Relaxed structures: amorphous SiO2/HfO2 with an oxide layer of 75% Nd and 25% Ga

Each slab has the added oxide between SiO2 below and HfO2 above. Learned potentials melted, quenched and relaxed it. DFT then relaxed only its middle, for up to 12 steps.

A slab (Ga2Hf24Nd6O108Si24), relaxed in r2SCAN:
164
Lattice="10.5 0 0 0 10.5 0 0 0 29" pbc="T T F"
O 8.869 8.301 5.159
O 10.175 5.834 5.28
O 0.759 0.532 5.417
O 6.502 7.397 5.406
O 6.655 10.052 5.409
O 6.299 2.237 5.546
O 0.396 3.266 5.462
O 8.28 4 5.561
O 0.887 8.255 5.721
Si 10.03 7.358 5.847
Si 7.415 8.677 5.804
Si 9.808 4.388 5.955
O 5.803 4.938 5.958
Si 6.811 3.659 6.152
Si 0.844 1.93 6.267
Si 6.358 0.833 6.39
Si 0.954 9.727 6.402
Si 6.037 6.415 6.602
O 2.39 1.992 6.83
O 4.859 0.7 7.106
O 2.43 9.941 7.07
O 4.779 7.23 7.244
O 7.738 0.859 7.289
O 9.678 7.114 7.41
O 7.6 8.695 7.446
O 10.159 9.803 7.424
Si 3.263 0.778 7.541
O 10.222 1.77 7.467
O 9.866 4.404 7.57
O 6.827 3.411 7.749
O 7.197 6.24 7.76
Si 9.21 0.554 7.936
Si 8.287 7.394 8.179
O 2.878 5.903 8.311
O 4.265 3.652 8.568
Si 3.914 7.117 8.587
O 1.409 3.688 8.942
Si 5.916 3.421 9.078
Si 10.257 3.977 9.075
Si 2.855 4.456 9.082
O 3.483 0.589 9.152
O 3.266 8.517 9.166
O 8.822 0.464 9.504
O 4.926 6.65 9.728
O 8.771 7.471 9.725
O 6.571 2.094 9.828
O 9.226 2.912 9.758
O 6.316 4.63 10.074
O 9.992 5.179 10.126
Si 3.809 9.788 10.101
Si 8.156 1.766 10.274
O 1.023 7.093 10.581
O 2.78 4.921 10.672
Si 9.905 6.704 10.666
O 5.212 9.033 10.694
Si 4.936 7.471 11.109
Si 2.158 6.265 11.403
O 3.342 10.427 11.521
Si 6.096 4.919 11.652
O 3.404 7.325 11.71
O 8.175 1.555 11.866
O 5.953 6.554 11.985
O 4.828 3.985 12.161
O 9.471 6.805 12.197
O 0.793 2.416 12.487
O 7.265 4.271 12.539
O 5.581 1.092 12.84
O 1.747 5.791 12.878
O 0.615 9.294 12.875
Si 4.185 0.189 12.95
Nd 2.62 3.542 13.23
Ga 5.94 2.979 13.361
Nd 9.321 3.4 13.371
Ga 9.7 8.169 13.425
O 8.098 9.083 13.447
Hf 0.875 0.667 13.637
O 4.363 9.231 13.622
Hf 7.614 0.493 13.692
O 3.128 1.153 13.725
Nd 2.442 7.89 14.095
O 9.507 1.025 14.175
O 7.367 2.48 14.458
O 4.508 6.417 14.719
O 4.918 3.66 14.813
Nd 6.359 7.913 14.753
O 8.001 6.438 14.926
O 1.381 2.414 15.039
O 10.46 7.709 15.116
O 1.563 9.99 15.209
O 6.401 10.391 15.203
O 9.999 4.514 15.314
O 2.715 4.741 15.455
Si 4.325 5.052 15.54
Hf 9.283 6.215 16.318
Nd 2.769 1.061 16.44
Hf 1.122 3.973 16.382
O 2.489 7.829 16.352
Nd 6.614 3.076 16.645
Hf 0.705 8.875 16.843
O 6.761 8.353 16.911
O 4.989 4.917 17.007
Hf 6.176 10.136 17.192
O 4.958 1.543 17.296
O 7.755 0.922 17.37
O 8.124 4.882 17.41
O 4.063 9.652 17.361
O 0.735 5.544 17.515
O 0.865 0.185 17.655
Si 3.331 8.247 17.707
O 1.597 2.685 17.784
O 9.922 7.675 17.771
O 4.372 7.205 18.222
O 1.931 8.344 18.607
O 6.821 2.892 19.049
O 4.031 3.512 19.052
Hf 4.529 5.422 19.057
Hf 0.823 1.492 19.238
O 9.507 2.793 19.168
Hf 0.881 6.607 19.231
Hf 8.085 1.262 19.296
Hf 4.597 1.738 19.344
Hf 8.157 4.456 19.324
O 6.226 0.324 19.619
O 2.784 0.863 19.63
O 9.778 0.273 19.817
O 6.375 5.405 19.807
O 2.6 5.706 19.766
O 9.766 5.571 19.853
O 1.005 1.644 21.445
O 4.509 1.639 21.444
O 8.013 1.643 21.448
O 1.009 6.894 21.457
O 4.511 6.889 21.453
O 8.016 6.892 21.452
O 4.508 4.363 21.642
O 8.014 4.366 21.647
O 1.013 9.614 21.645
O 4.514 9.612 21.639
O 8.017 9.614 21.642
O 1.012 4.367 21.652
Hf 2.763 0.229 21.924
Hf 6.265 0.23 21.928
Hf 9.764 0.233 21.93
Hf 2.761 5.481 21.94
Hf 6.261 5.48 21.933
Hf 9.763 5.483 21.941
Hf 1.01 2.891 23.035
Hf 4.509 2.892 23.03
Hf 8.011 2.894 23.034
Hf 1.014 8.148 23.039
Hf 4.514 8.146 23.034
Hf 8.016 8.146 23.035
O 2.759 1.598 23.395
O 6.26 1.599 23.401
O 9.761 1.601 23.405
O 6.266 6.85 23.405
O 2.763 6.852 23.411
O 9.762 6.853 23.415
O 2.763 4.04 23.467
O 6.258 4.04 23.457
O 9.76 4.043 23.467
O 2.766 9.295 23.458
O 6.264 9.292 23.456
O 9.764 9.297 23.462

A slab (Ga2Hf24Nd6O108Si24), relaxed in r2SCAN:
164
Lattice="10.5 0 0 0 10.5 0 0 0 29" pbc="T T F"
O 4.819 0.511 5.242
O 2.461 5.691 5.406
O 5.513 8.206 5.394
O 7.657 6.452 5.548
O 1.726 8.403 5.509
O 7.354 10.024 5.51
O 10.147 10.12 5.482
O 2.208 0.648 5.57
O 3.628 3.132 5.596
O 5.112 5.533 5.583
O 10.402 6.494 5.776
Si 5.764 9.775 5.838
Si 3.611 1.467 5.919
Si 3.704 4.766 6.009
Si 6.106 6.777 5.986
Si 1.471 6.856 6.044
Si 1.202 9.896 5.989
Si 8.765 9.824 6.327
Si 8.962 6.721 6.518
O 8.879 8.307 6.923
O 5.441 9.821 7.445
O 8.666 0.412 7.517
O 3.866 1.414 7.519
O 3.632 4.993 7.629
O 6.324 6.992 7.592
O 1.096 9.805 7.593
O 8.414 3.063 7.664
O 1.766 6.825 7.653
O 8.94 5.704 7.798
Si 5.03 0.634 8.336
Si 7.987 1.631 8.313
O 6.371 1.542 8.386
Si 3.048 6.274 8.474
Si 8.961 4.293 8.594
O 4.09 7.516 8.672
O 0.04 3.918 8.955
Si 5.632 7.237 9.076
Si 0.893 10.242 9.111
O 0.872 1.354 9.175
O 10.024 9.482 9.595
O 8.886 1.812 9.704
Si 10.443 2.488 9.846
O 4.641 0.526 9.887
O 6.315 8.451 9.898
O 8.226 4.395 10.042
O 2.482 5.919 9.963
O 2.047 9.722 10.113
O 5.537 6.024 10.197
O 6.229 2.672 10.533
O 0.158 7.1 10.76
Si 9.952 8.581 10.931
Si 5.633 1.216 10.989
O 6.878 0.18 11.15
Si 7.403 3.521 11.185
Si 1.709 6.615 11.206
O 0.284 2.858 11.35
Si 6.931 9.066 11.273
O 8.426 8.439 11.409
Si 5.463 5.469 11.745
Si 1.981 9.446 11.741
O 2.51 7.892 11.822
O 4.45 4.222 11.911
O 6.955 4.878 12.041
O 0.32 9.344 12.074
O 4.81 1.569 12.295
O 8.227 2.794 12.325
Nd 9.728 4.801 12.397
O 1.439 5.604 12.424
O 2.493 0.036 12.718
O 6.212 8.756 12.668
O 5.165 6.477 12.95
Si 4.38 2.985 12.994
Nd 0.859 1.622 13.396
O 2.881 2.891 13.562
Si 5.621 7.775 13.835
O 10.133 3.682 14.162
O 5.266 3.079 14.338
O 9.558 6.532 14.4
O 4.318 8.308 14.545
O 9.621 0.744 14.657
Nd 7.991 2.439 14.67
Nd 1.387 6.024 14.722
O 6.838 7.493 14.931
O 7.014 0.399 15.258
O 1.8 1.41 15.43
Ga 8.101 6.125 15.417
Nd 8.781 9.382 15.392
Hf 3.463 2.495 15.578
O 7.436 4.491 15.826
O 1.863 7.968 15.773
O 4.195 0.529 15.872
O 2.255 4.277 15.858
Ga 3.472 9.233 15.856
Hf 6.002 0.573 16.925
O 5.175 2.62 17.059
O 8.19 6.758 17.205
O 5.041 9.109 17.195
O 10.258 9.294 17.267
O 7.653 2.223 17.422
Nd 1.138 0.829 17.501
O 7.559 9.545 17.498
O 2.732 2.563 17.607
Hf 6.522 4.034 17.605
O 5.599 5.923 17.572
O 2.562 9.472 17.566
Hf 1.561 4.317 17.738
O 0.18 5.887 17.657
O 2.719 6.145 17.689
Hf 1.302 7.77 17.838
Hf 6.415 7.764 17.831
O 0.004 3.067 18.06
O 5.087 0.663 18.894
Hf 8.89 2.297 19.046
Hf 9.114 6.231 18.963
Hf 9.012 9.555 19.019
Hf 4.01 2.355 19.108
Hf 4.083 5.923 19.102
Hf 3.878 9.497 19.104
O 10.13 0.696 19.176
O 5.139 4.094 19.234
O 7.997 4.333 19.206
O 10.265 7.828 19.304
O 5.058 7.748 19.357
O 2.545 4.287 19.534
O 7.707 7.715 19.495
O 2.478 7.866 19.546
O 2.605 0.742 19.552
O 7.72 0.689 19.622
O 3.675 2.497 21.17
O 8.928 2.498 21.188
O 3.671 5.996 21.17
O 8.923 6.001 21.188
O 3.676 9.51 21.171
O 8.932 9.507 21.189
O 1.145 2.498 21.375
O 6.402 2.5 21.381
O 1.143 5.997 21.371
O 6.397 6.001 21.374
O 1.148 9.499 21.376
O 6.403 9.502 21.38
Hf 2.263 0.749 21.657
Hf 7.517 0.751 21.674
Hf 2.259 4.247 21.654
Hf 7.513 4.25 21.67
Hf 2.258 7.748 21.653
Hf 7.512 7.751 21.671
Hf 4.922 2.499 22.761
Hf 10.18 2.495 22.771
Hf 4.921 5.999 22.759
Hf 10.177 5.996 22.77
Hf 4.925 9.502 22.759
Hf 10.182 9.498 22.771
O 8.886 0.75 23.15
O 3.632 0.754 23.132
O 8.882 4.249 23.144
O 3.628 4.251 23.127
O 3.629 7.752 23.122
O 8.882 7.75 23.145
O 0.829 0.747 23.191
O 6.072 0.749 23.193
O 0.825 4.246 23.189
O 6.068 4.252 23.188
O 0.825 7.744 23.186
O 6.067 7.75 23.19

A slab (Ga2Hf24Nd6O108Si24), relaxed in r2SCAN:
164
Lattice="10.5 0 0 0 10.5 0 0 0 29" pbc="T T F"
O 3.032 5.545 5.293
O 1.016 7.548 5.327
O 3.666 2.724 5.369
O 10.329 9.98 5.518
O 8.821 7.913 5.594
O 6.169 8.656 5.718
O 4.324 0.111 5.754
O 1.853 0.997 5.9
O 9.912 2.078 6.014
O 6.963 6.157 5.957
Si 2.386 6.914 5.974
O 3.54 8.05 5.955
Si 10.304 8.427 5.996
Si 3.625 4.202 6.059
Si 3.38 1.358 6.221
Si 0.332 0.782 6.336
Si 7.364 7.682 6.261
Si 4.714 9.126 6.299
O 7.902 3.769 6.446
O 5.187 4.408 6.426
O 10.488 4.592 6.738
Si 6.7 4.818 6.803
Si 9.413 3.357 6.881
O 2.556 3.998 7.282
O 1.871 6.428 7.458
O 10.494 8.426 7.626
Si 1.29 4.928 7.694
O 3.558 1.579 7.828
O 0.295 0.471 7.94
O 7.48 7.823 7.861
O 4.841 9.188 7.9
O 9.469 2.91 8.442
O 6.757 5.049 8.415
Si 10.331 9.633 8.715
O 4.723 3.605 9.042
O 8.766 9.834 9.137
Si 4.134 2.105 9.24
O 0.822 4.662 9.203
Si 7.821 8.487 9.297
Si 5.101 9.784 9.396
O 5.273 0.905 9.502
Si 9.889 4.001 9.579
Si 6.029 4.298 9.668
O 8.822 5.194 9.762
O 6.485 9.107 9.954
O 0.714 9.431 10.04
O 3.013 2.161 10.376
O 6.947 3.211 10.399
O 8.663 7.594 10.358
O 3.971 9.371 10.453
O 5.391 5.426 10.637
O 9.939 3.117 10.891
Nd 8.185 1.58 11.146
Si 8.678 6.115 11.09
Si 1.021 9.708 11.629
O 1.509 0.718 11.847
Si 2.393 2.104 11.904
O 7.34 6.263 12.039
Si 3.829 8.802 11.977
O 9.796 5.449 12.062
Si 5.661 6.1 12.063
O 4.719 7.438 12.059
O 1.379 3.329 12.202
O 2.212 8.716 12.156
O 10.095 9.535 12.383
Si 10.293 3.842 12.513
O 7.2 0.674 12.918
O 3.596 2.086 12.973
O 8.98 2.887 13.047
O 4.458 9.745 13.144
O 5.511 5.396 13.492
Ga 6.207 9.849 13.7
Ga 9.147 9.139 13.844
O 7.434 8.479 13.897
O 0.248 4.378 14.063
O 1.288 1.741 14.586
O 9.887 7.68 14.78
Nd 7.664 1.994 14.865
Nd 7.524 6.323 14.877
O 2.044 6.779 14.861
Nd 3.832 1.24 15.025
O 9.215 0.051 15.056
Si 0.802 3.268 15.066
Nd 3.915 5.603 15.229
O 5.876 0.256 15.296
Si 0.901 7.701 15.404
O 1.448 9.298 15.44
O 5.957 3.516 15.586
O 5.67 7.06 15.596
O 2.196 3.768 15.77
Hf 0.422 0.494 15.862
O 9.868 2.855 15.888
O 0.617 7.474 17.084
Nd 5.804 8.746 17.142
O 7.927 7.338 17.228
O 1.126 1.78 17.329
O 4.06 2.194 17.307
O 7.627 2.187 17.38
O 7.676 4.746 17.428
O 3.731 7.369 17.359
O 3.781 10.079 17.39
O 4.113 4.745 17.521
Hf 5.891 3.451 17.607
O 7.794 9.97 17.566
O 0.581 4.513 17.724
O 0.447 9.914 17.681
Hf 9.259 3.458 17.814
Hf 2.423 3.428 17.865
Hf 2.317 8.694 17.857
Hf 9.297 8.668 17.962
Hf 4.136 0.829 19.019
Hf 7.555 0.807 19.03
Hf 7.559 6.104 18.976
Hf 4.123 6.154 19.019
O 5.869 7.217 18.999
O 5.829 2.01 19.124
O 9.457 1.953 19.137
Hf 0.605 6.004 19.106
Hf 0.69 0.854 19.159
O 9.431 7.218 19.296
O 2.192 7.282 19.309
O 2.44 2.034 19.416
O 5.894 4.737 19.411
O 9.287 4.707 19.517
O 2.39 4.753 19.503
O 2.346 9.956 19.51
O 5.827 10.05 19.451
O 9.325 9.945 19.587
O 0.594 0.626 21.176
O 4.102 0.628 21.171
O 7.604 0.622 21.18
O 0.591 5.873 21.177
O 4.1 5.873 21.173
O 7.596 5.872 21.176
O 0.595 3.349 21.365
O 7.595 3.345 21.366
O 4.098 3.352 21.366
O 0.599 8.601 21.368
O 4.103 8.603 21.356
O 7.605 8.598 21.368
Hf 2.345 4.469 21.658
Hf 5.849 4.469 21.66
Hf 9.344 4.468 21.658
Hf 2.352 9.72 21.654
Hf 5.856 9.721 21.655
Hf 9.352 9.721 21.666
Hf 4.099 7.138 22.75
Hf 0.597 1.885 22.757
Hf 4.099 1.886 22.755
Hf 7.597 1.884 22.761
Hf 0.596 7.135 22.757
Hf 7.598 7.133 22.758
O 2.353 0.597 23.122
O 5.849 0.597 23.124
O 9.352 0.596 23.137
O 2.347 5.849 23.122
O 5.849 5.847 23.128
O 9.346 5.844 23.128
O 2.346 3.037 23.185
O 5.847 3.038 23.189
O 9.346 3.036 23.186
O 2.352 8.288 23.179
O 5.847 8.288 23.18
O 9.349 8.286 23.193

A slab (Ga2Hf24Nd6O108Si24), relaxed in r2SCAN:
164
Lattice="10.5 0 0 0 10.5 0 0 0 29" pbc="T T F"
O 9.397 2.346 5.201
O 0.727 4.237 5.234
O 8.346 4.826 5.208
Si 9.644 3.925 5.602
O 1.41 1.772 5.67
O 10.32 10.194 5.691
O 6.551 6.678 5.814
O 3.377 3.662 5.878
Si 10.37 1.303 5.987
Si 1.814 3.294 6.081
O 2.364 9.515 6.195
Si 7.235 5.285 6.324
O 4.699 8.564 6.42
O 6.019 4.172 6.469
Si 0.819 9.331 6.646
O 4.219 6.012 6.739
Si 5.361 7.169 6.806
Si 4.443 4.417 6.862
O 0.429 7.787 6.975
O 9.6 4.135 7.189
Si 3.451 9.07 7.324
O 9.992 1.498 7.568
O 1.483 3.366 7.679
O 7.773 5.666 7.834
O 0.869 9.965 8.146
O 2.749 7.837 8.161
Si 0.24 4.218 8.308
Si 1.226 7.245 8.323
O 5.928 7.349 8.334
O 4.053 10.207 8.326
O 4.112 3.984 8.386
O 0.948 5.666 8.419
Si 10.428 0.563 8.821
Si 7.238 6.673 8.993
O 5.204 1.781 9.207
O 6.553 9.946 9.277
O 9.062 10.385 9.286
Si 5.147 0.181 9.409
O 8.209 7.886 9.397
O 10.015 3.722 9.619
Si 4.217 2.984 9.674
O 0.698 7.947 9.687
Si 7.965 9.423 9.927
O 0.618 1.142 10.148
O 2.717 2.516 10.129
O 6.859 5.818 10.35
O 4.671 0.026 10.984
Si 1.541 2.021 11.123
O 4.801 3.518 11.086
O 2.381 6.626 11.126
Si 1.522 7.951 11.086
Si 10.008 4.149 11.16
O 10.474 5.657 11.377
O 2.499 9.217 11.397
O 7.987 9.5 11.507
O 8.478 4.109 11.702
O 0.617 3.187 11.815
Si 7.527 5.452 11.816
Nd 4.291 5.815 11.774
O 4.889 7.998 11.959
Si 4.024 9.317 11.973
O 0.304 8.097 12.214
O 8.388 6.724 12.332
O 2.191 1.386 12.493
Si 9.998 6.717 12.518
Nd 4.966 1.73 12.775
O 6.37 5.175 12.873
O 10.219 0.704 13.046
Ga 8.73 10.183 12.99
O 7.286 0.939 13.314
O 4.138 10.127 13.398
Si 1.083 1.106 13.79
O 3.493 5.403 13.829
O 10.442 6.287 13.985
O 8.82 8.953 14.386
Si 7.456 1.835 14.692
O 1.058 2.404 14.713
O 5.91 2.468 14.74
O 1.601 10.326 14.692
O 8.353 3.17 14.751
O 2.875 7.93 14.777
Nd 6.477 4.748 15.136
Si 3.222 6.346 15.1
Nd 10.37 4.279 15.193
Ga 3.296 9.689 15.228
Nd 0.365 8.258 15.318
Nd 6.845 9.015 15.579
O 7.958 0.735 15.769
O 8.382 5.799 15.774
O 1.799 5.938 15.874
O 4.693 6.261 15.896
O 4.89 10.311 15.909
O 2.563 9.684 17.135
O 10.154 9.981 17.38
O 10.296 4.758 17.489
O 10.25 7.319 17.487
O 6.807 7.461 17.461
O 3.198 1.786 17.617
O 10.205 2.04 17.56
O 6.66 2.076 17.631
O 6.581 4.861 17.557
O 6.809 10.035 17.628
Hf 5.046 0.794 17.737
O 3.242 4.686 17.67
Hf 8.457 5.997 17.746
Hf 1.362 0.72 17.841
Hf 8.492 0.79 17.846
O 3.18 7.208 17.819
Hf 1.528 5.912 17.974
Hf 4.858 5.971 18.011
O 4.793 9.775 19.047
Hf 3.215 3.275 19.118
Hf 6.677 3.431 19.133
Hf 10.2 3.388 19.108
Hf 6.727 8.642 19.135
Hf 3.061 8.702 19.075
Hf 10.158 8.652 19.089
O 8.459 4.528 19.209
O 1.447 4.481 19.413
O 8.501 9.829 19.351
O 1.37 9.861 19.364
O 1.429 1.977 19.524
O 8.46 2.021 19.537
O 4.941 4.503 19.458
O 8.447 7.285 19.504
O 4.952 1.982 19.55
O 1.358 7.284 19.568
O 5.076 7.283 19.575
O 3.195 3.154 21.221
O 6.695 3.156 21.222
O 10.189 3.158 21.224
O 3.194 8.406 21.234
O 6.695 8.408 21.235
O 10.187 8.409 21.236
O 3.196 0.627 21.419
O 6.697 0.628 21.422
O 10.195 0.629 21.422
O 3.197 5.88 21.425
O 6.698 5.881 21.427
O 10.197 5.882 21.429
Hf 1.446 1.743 21.705
Hf 4.948 1.742 21.705
Hf 8.445 1.746 21.707
Hf 1.446 6.995 21.719
Hf 4.948 6.994 21.718
Hf 8.446 6.998 21.722
Hf 3.197 4.405 22.808
Hf 6.697 4.405 22.81
Hf 10.197 4.406 22.811
Hf 3.196 9.661 22.814
Hf 6.696 9.66 22.817
Hf 10.195 9.662 22.817
O 1.447 0.308 23.236
O 4.945 0.308 23.237
O 8.446 0.309 23.239
O 1.445 3.112 23.176
O 4.946 3.111 23.177
O 8.445 3.113 23.182
O 1.45 5.553 23.242
O 4.947 5.552 23.241
O 8.448 5.554 23.243
O 1.443 8.366 23.189
O 4.945 8.365 23.19
O 8.443 8.366 23.197

A slab (Ga2Hf24Nd6O108Si24), relaxed in r2SCAN:
164
Lattice="10.5 0 0 0 10.5 0 0 0 29" pbc="T T F"
O 6.332 1.3 5.131
O 9.19 0.723 5.152
O 3.861 0.31 5.294
O 1.359 10.039 5.377
O 3.289 8.157 5.558
O 3.444 5.372 5.71
Si 7.74 1.018 5.905
Si 2.856 9.693 5.94
Si 10.483 0.13 6.023
Si 4.929 1.329 5.985
O 4.402 2.863 6.065
Si 3.821 6.833 6.337
O 5.456 6.79 6.354
O 7.414 4.981 6.624
O 1.947 3.514 6.71
Si 3.469 4.04 6.66
O 8.003 7.577 6.72
O 7.447 10.14 6.687
O 0.426 1.409 6.893
O 7.867 2.301 6.892
O 9.841 3.925 6.858
O 9.927 9.384 6.896
Si 6.879 6.454 7.049
Si 0.567 2.962 7.284
Si 8.284 3.799 7.32
Si 8.409 9.022 7.325
O 5.157 0.792 7.518
O 3.045 9.826 7.57
O 3.082 6.84 7.815
O 3.98 4.497 8.165
O 5.314 8.679 8.338
Si 4.472 10.071 8.344
O 6.716 6.516 8.668
O 0.556 2.949 8.902
O 8.104 3.951 8.911
O 8.279 9.181 8.917
Si 3.434 5.797 8.953
Si 5.728 7.537 9.44
O 9.849 0.533 9.705
O 1.918 0.937 9.74
O 2.085 5.388 9.72
O 4.335 0.038 9.881
Si 0.483 1.657 9.931
O 4.475 6.572 9.933
Si 9.21 9.614 10.237
O 3.864 2.617 10.408
Si 3.302 1.118 10.514
Si 7.654 4.337 10.452
O 10.469 8.557 10.612
O 6.028 4.059 10.707
O 6.348 8.251 10.687
O 8.613 3.247 11.242
O 8.041 5.709 11.179
Si 1.976 5.344 11.312
O 0.382 2.142 11.503
Si 4.675 3.548 11.452
O 0.602 4.638 11.726
O 8.438 9.784 11.652
O 3.483 4.775 11.821
O 1.848 6.878 11.871
Si 10.026 3.431 11.989
Si 0.7 8.086 11.99
O 3.138 0.748 12.055
Ga 5.82 9.219 12.062
O 4.04 8.73 12.265
O 1.529 9.294 12.698
O 4.994 2.8 12.826
Si 3.037 9.865 12.861
O 10.127 7.607 13.115
O 6.22 0.123 13.165
O 6.608 8.02 13.344
Nd 8.287 6.037 13.416
Nd 4.487 6.598 13.354
O 9.557 3.834 13.525
Hf 8.086 9.523 13.684
O 6.247 5.229 13.761
Ga 5.384 3.748 14.345
O 3.528 10.221 14.336
O 9.884 9.803 14.64
O 3.787 4.582 14.767
O 9.461 1.703 14.91
Hf 5.372 0.74 15.015
Si 9.905 3.221 15.045
O 8.262 7.891 15.13
Hf 0.025 7.95 15.235
O 0.966 3.535 15.281
O 2.072 7.773 15.305
O 7.357 10.339 15.388
O 4.634 7.346 15.484
O 6.11 2.607 15.563
O 10.087 6.12 15.675
O 3.541 1.836 15.825
Hf 2.76 3.657 16.177
O 8.937 3.879 16.196
Hf 6.511 8.325 16.226
Si 3.241 7.214 16.325
Hf 9.344 0.405 16.386
O 5.123 9.922 16.437
Nd 2.388 10.398 16.386
O 2.882 5.771 16.965
O 0.164 9.049 16.986
O 0.543 1.302 17.099
Hf 10.004 5.218 17.445
O 6.388 6.672 17.352
O 8.002 1.426 17.501
O 3.316 8.319 17.519
Nd 7.025 3.475 17.678
O 7.553 8.873 17.878
O 3.819 3.51 17.979
O 0.901 3.904 18.02
O 0.586 6.621 18.4
O 8.336 5.37 18.528
O 2.796 0.333 18.643
Hf 7.354 7.152 19.026
Hf 0.331 8.583 19.007
Hf 0.421 1.87 19.096
O 10.065 10.489 19.139
Nd 2.394 5.243 19.187
Hf 3.999 9.176 19.218
O 5.265 0.214 19.276
Hf 4.045 1.915 19.259
Nd 7.631 0.312 19.412
O 9.248 2.631 19.707
O 5.833 2.779 19.684
O 5.616 8.003 19.77
O 9.094 8.027 19.794
O 2.195 8.324 19.833
O 2.208 2.756 19.857
O 0.45 1.442 21.413
O 3.946 1.443 21.415
O 7.449 1.442 21.415
O 0.45 6.693 21.418
O 3.947 6.692 21.419
O 7.446 6.694 21.418
O 0.447 3.964 21.606
O 3.948 3.965 21.611
O 7.448 3.965 21.609
O 0.447 9.214 21.609
O 3.95 9.217 21.608
O 7.447 9.214 21.612
Hf 2.197 2.846 21.899
Hf 5.697 2.847 21.899
Hf 9.197 2.846 21.899
Hf 2.199 8.097 21.902
Hf 5.696 8.095 21.905
Hf 9.197 8.096 21.903
Hf 0.448 0.181 22.995
Hf 3.949 0.181 22.996
Hf 7.448 0.18 22.997
Hf 0.448 5.43 22.997
Hf 3.947 5.43 23
Hf 7.448 5.43 22.998
O 2.196 1.47 23.372
O 5.699 1.465 23.366
O 9.197 1.466 23.368
O 2.195 4.279 23.426
O 5.699 4.275 23.428
O 9.198 4.277 23.426
O 2.197 6.721 23.374
O 5.695 6.716 23.374
O 9.198 6.717 23.372
O 2.199 9.531 23.425
O 5.697 9.524 23.433
O 9.198 9.527 23.429

A slab (Ga2Hf24Nd6O108Si24), relaxed in r2SCAN:
164
Lattice="10.5 0 0 0 10.5 0 0 0 29" pbc="T T F"
O 3.067 4.83 5.119
O 5.625 4.54 5.239
O 4.667 7.1 5.187
O 2.52 8.545 5.314
O 5.421 1.825 5.5
O 1.335 2.779 5.529
Si 4.436 5.567 5.633
O 0.04 7.7 5.649
O 4.965 9.688 5.632
O 0.708 10.421 5.572
O 9.241 5.176 5.76
Si 4.02 8.399 5.923
O 3.071 0.876 6.02
O 7.597 3.036 5.998
Si 1.106 8.886 6.032
Si 1.522 1.25 6.134
Si 5.995 3.208 6.104
Si 2.011 4.146 6.161
Si 4.64 0.647 6.265
Si 10.241 6.297 6.427
O 1.077 5.396 6.615
Si 8.636 4.002 6.729
O 4.352 5.691 7.254
O 9.753 3.099 7.47
O 2.792 3.655 7.514
O 5.402 3.393 7.628
O 3.855 8.33 7.553
O 1.115 1.322 7.679
O 1.316 8.785 7.658
O 5.012 0.699 7.85
O 9.558 6.74 7.846
O 7.817 4.798 7.885
Si 4.153 4.334 8.113
Si 10.461 2.067 8.488
Si 2.661 8.774 8.575
Si 8.626 5.834 8.815
Si 4.382 0.6 9.31
O 7.576 6.959 9.301
O 9.471 1.186 9.418
O 3.12 10.086 9.359
O 0.783 3.042 9.552
O 3.909 4.926 9.589
O 2.566 7.473 9.614
O 3.743 1.974 9.893
O 5.096 7.316 9.882
O 9.145 5.102 10.159
Si 3.763 6.471 10.208
O 5.627 0.283 10.316
Si 6.563 7.134 10.532
Si 9.33 1.14 11.047
Si 0.892 3.37 11.127
O 9.74 7.402 11.289
O 6.924 8.573 11.253
O 7.773 1.535 11.47
Si 3.549 2.063 11.511
O 0.654 4.952 11.545
O 9.733 10.14 11.52
Si 6.217 1.02 11.618
Si 9.663 5.763 11.562
O 6.645 5.963 11.606
O 10.265 2.303 11.746
O 2.393 3.165 11.752
O 3.608 6.197 11.777
O 5.147 2.212 12.044
O 2.995 0.695 12.155
Si 9.654 8.696 12.311
Si 6.814 8.931 12.819
O 6.353 0.036 12.923
O 9.216 5.571 13.066
Nd 1.906 6.694 13.133
O 8.371 8.909 13.329
O 0.312 8.371 13.353
O 2.94 8.843 13.433
Nd 5.646 5.587 13.589
Si 2.65 10.426 13.571
O 5.879 8.016 13.695
O 1.267 0.322 14.264
O 4.148 3.7 14.456
O 7.285 4.197 14.501
O 3.862 0.375 14.633
O 3.613 6.268 14.597
Nd 7.49 2.123 14.683
O 1.153 5.061 14.851
Ga 4.045 2.057 15.261
Nd 9.329 5.159 15.296
Nd 4.263 8.433 15.378
Nd 0.253 9.176 15.513
Hf 2.873 4.751 15.665
O 5.716 1.869 16.069
O 5.755 6.804 16.131
O 9.439 7.279 16.089
O 2.068 7.93 16.073
O 9.07 2.633 16.194
O 2.702 2.712 16.406
O 3.33 5.545 17.544
O 7.586 0.569 17.815
O 7.774 5.807 17.835
O 0.388 8.701 17.842
O 3.979 0.47 17.889
O 0.527 1.044 17.949
O 4.119 8.134 17.911
O 7.547 8.398 17.869
O 0.501 5.98 17.998
Hf 6.015 7.106 17.987
Hf 2.109 7.359 18.006
Hf 5.769 1.667 18.084
Hf 9.112 1.994 18.09
Hf 9.312 7.3 18.115
Hf 2.429 1.932 18.264
O 7.208 2.988 18.59
O 4.338 2.962 18.713
O 9.583 3.658 19.122
O 1.935 3.606 19.246
Hf 3.745 4.746 19.375
Hf 7.758 4.683 19.442
Hf 4.074 9.629 19.445
Hf 7.538 9.751 19.441
Hf 0.477 9.991 19.44
Ga 0.519 4.855 19.538
O 2.215 8.762 19.528
O 5.704 5.627 19.581
O 5.826 8.59 19.69
O 9.293 8.747 19.701
O 5.78 0.644 19.866
O 2.272 0.741 19.928
O 9.235 0.786 19.876
O 9.277 6.038 19.943
O 2.276 6.08 19.921
O 0.509 4.824 21.545
O 4.006 4.822 21.546
O 7.506 4.823 21.544
O 0.507 10.074 21.543
O 4.006 10.072 21.544
O 7.507 10.073 21.541
O 0.509 2.101 21.737
O 4.008 2.1 21.738
O 7.507 2.1 21.737
O 4.008 7.349 21.741
O 7.509 7.349 21.737
O 0.508 7.35 21.738
Hf 2.257 0.987 22.028
Hf 5.757 0.987 22.027
Hf 9.258 0.987 22.026
Hf 2.257 6.236 22.03
Hf 5.757 6.236 22.029
Hf 9.258 6.236 22.028
Hf 0.508 3.572 23.127
Hf 4.008 3.571 23.129
Hf 7.508 3.572 23.128
Hf 0.508 8.823 23.128
Hf 4.009 8.822 23.128
Hf 7.508 8.822 23.125
O 2.255 4.867 23.504
O 5.757 4.868 23.503
O 9.257 4.865 23.501
O 2.256 10.117 23.501
O 5.758 10.118 23.5
O 9.256 10.116 23.498
O 2.259 2.425 23.552
O 5.758 2.426 23.552
O 9.257 2.425 23.551
O 2.258 7.676 23.553
O 5.759 7.677 23.551
O 9.258 7.675 23.553
